Relaxed point defects in MgMo2O7 (P21/c)

Each is one defect in a periodic cell, named by the atoms that it adds and removes. Nearby atoms may have rearranged, and its site needn't be the most stable one. Unless it was free, the lattice is the bulk crystal's, which may come from another functional.

One interstitial Se atom (Mg8Mo16O56Se), relaxed in r2SCAN with the lattice free:
81
Lattice="8.1145 5.7455 0.0566 -8.0819 5.699 0.0065 1.698 -17.0851 13.7437" pbc="T T T"
O 0.716 2.103 0.883
O 0.712 7.822 0.874
O 0.827 -0.741 1.246
O -2.097 5.107 1.181
O -2.185 2.181 1.293
Mg -0.704 3.594 1.257
Mg 7.421 3.616 1.311
O 0.805 4.985 1.321
O 6.05 5.122 1.33
O 3.397 6.451 1.436
O -2.153 7.904 1.362
O 3.379 0.781 1.52
Mo 1.54 6.495 1.74
Mo 1.512 0.765 1.756
Mo -2.923 0.745 1.913
Mo -2.882 6.458 1.961
O -0.515 -2.206 3.273
O -6.819 0.987 3.347
O -0.614 3.51 3.286
O 1.173 0.951 3.411
O 3.638 3.873 3.532
O 3.592 -1.76 3.552
O -2.768 0.75 3.633
O 5.474 0.686 3.66
Mo -0.334 -2.098 4.988
Mo -0.348 3.548 4.994
Mo -4.781 -2.104 5.131
Mo 3.326 -1.991 5.215
O 1.47 3.496 5.416
O 1.46 -1.975 5.496
O -1.167 -0.692 5.546
O -3.991 -3.571 5.601
O 3.991 -3.529 5.638
O 7.078 -0.682 5.616
Mg -2.625 0.743 5.645
O -1.082 -3.49 5.73
Mg 5.625 0.768 5.695
O -1.194 2.221 5.751
O -4.059 -0.729 6.01
O 4.217 -0.708 6.079
O 5.533 -4.939 7.743
O -2.393 -4.941 7.751
O 2.686 -7.936 8.025
Mg -3.754 -6.452 8.141
Mg 4.089 -6.415 8.115
O -2.464 -2.118 8.063
O 2.91 -2.148 8.093
O 2.658 -4.931 8.237
O 8.327 -3.915 8.227
O 5.843 -2.13 8.235
O -5.2 -5.021 8.253
O 0.212 -3.315 8.384
Mo 6.487 -3.714 8.609
Mo -1.659 -3.549 8.605
Mo 1.966 -9.355 8.76
Mo 2.014 -3.444 8.844
Se -0.149 -6.632 9.54
O 4.377 -6.346 10.117
O -1.875 -9.745 10.206
O -3.588 -6.384 10.175
O -2.008 -3.682 10.262
O 0.416 -12.27 10.389
O 2.09 -9.229 10.482
O 1.397 -6.308 10.537
O 2.24 -3.378 10.56
Mo 4.542 -6.392 11.835
Mo 4.647 -12.085 11.892
Mo 0.097 -12.096 12.048
Mo 0.252 -6.304 12.019
O -1.774 -12.163 12.297
O 3.776 -7.83 12.414
O -1.633 -6.307 12.376
Mg 2.383 -14.889 12.517
O 3.943 -13.55 12.491
O -4.398 -10.778 12.505
O 0.763 -10.574 12.537
Mg 2.323 -9.255 12.506
O 3.735 -10.753 12.569
O 8.836 -10.489 12.645
O 0.975 -13.405 12.889
O 0.903 -7.671 12.925
